Relaxed structures from a DFT study of the aqueous cleavage of the Ge-Ge bond of GeH2(GeH3)-GeH3 (a cluster model of germanium) by HF with H3O⁺; 3 further explicit waters, its parts already together

They can include metastable forms and fragments. Learned potentials proposed many of the starting structures.

The reactants' complex (1 F, 3 Ge, 18 H and 4 O atoms, charge +1, singlet), relaxed in B3LYP-D4 in a continuum of water:
26
pbc="F F F"
Ge -0.388 -0.031 3.262
Ge -1.663 -0.431 1.222
Ge -0.854 -2.405 0.044
F -0.414 2.765 -1.742
O 2.029 0.28 0.153
O 1.464 -0.716 -2.316
O -0.856 0.603 -2.579
O 0.878 2.431 0.415
H -0.861 -0.972 4.389
H 1.115 -0.291 3.025
H -0.549 1.427 3.747
H -1.579 0.803 0.301
H -3.154 -0.626 1.582
H -1.3 -2.405 -1.434
H -1.398 -3.687 0.71
H 0.687 -2.469 0.081
H 0.343 2.6 -0.428
H 1.671 -0.367 0.785
H 1.848 -0.099 -0.747
H -0.63 1.766 -2.131
H 2.123 -0.545 -3.009
H 1.362 -1.682 -2.286
H -1.479 0.16 -1.977
H -0.01 0.077 -2.521
H 1.377 1.456 0.308
H 0.238 2.358 1.147

The products' complex (1 F, 3 Ge, 18 H and 4 O atoms, charge +1, singlet), relaxed in B3LYP-D4 in a continuum of water:
26
pbc="F F F"
Ge -0.671 -2.539 2.381
Ge -1.03 -2.972 0.009
Ge 2.184 0.137 0.486
F -1.752 -1.405 -0.654
O -0.902 2.27 -1.092
O 1.27 3.628 -0.756
O -1.599 0.881 0.951
O -0.697 0.227 -2.636
H 0.217 -1.297 2.547
H -2.036 -2.31 3.051
H 0.017 -3.773 2.989
H -2.137 -3.976 -0.353
H 0.21 -3.139 -0.883
H 3.078 1.022 -0.405
H 1.463 1.024 1.516
H 3.059 -0.894 1.219
H 0.223 -0.017 -2.825
H -0.027 2.78 -0.967
H -1.15 1.795 -0.215
H -1.719 0.024 0.492
H 2.067 3.071 -0.759
H 1.41 4.272 -1.469
H -0.846 0.734 1.548
H 1.151 -0.588 -0.387
H -0.759 1.509 -1.767
H -1.023 -0.465 -2.023

An intermediate (1 F, 3 Ge, 18 H and 4 O atoms, charge +1, singlet), relaxed in B3LYP-D4 in a continuum of water:
26
pbc="F F F"
Ge 2.916 -1.038 -1.636
Ge 1.982 1.212 -1.773
Ge -1.069 0.326 -1.831
F 0.168 -2.252 1.417
O -2.553 -1.901 1.476
O 1.286 -0.136 1.216
O -2.907 0.818 1.435
O -0.411 1.886 1.4
H 3.694 -1.287 -2.937
H 1.739 -2.012 -1.504
H 3.841 -1.097 -0.415
H 1.772 1.857 -3.15
H 2.255 2.25 -0.677
H -0.754 -0.153 -3.245
H -1.971 1.551 -1.723
H -1.233 -0.76 -0.777
H 0.357 0.995 -1.314
H -1.586 -2.065 1.483
H -2.888 -2.329 2.279
H -2.812 -0.166 1.49
H 0.649 -1.342 1.343
H 1.949 -0.017 1.914
H -1.337 1.525 1.399
H -3.392 1.07 2.235
H -0.346 2.426 0.597
H 0.649 0.637 1.296
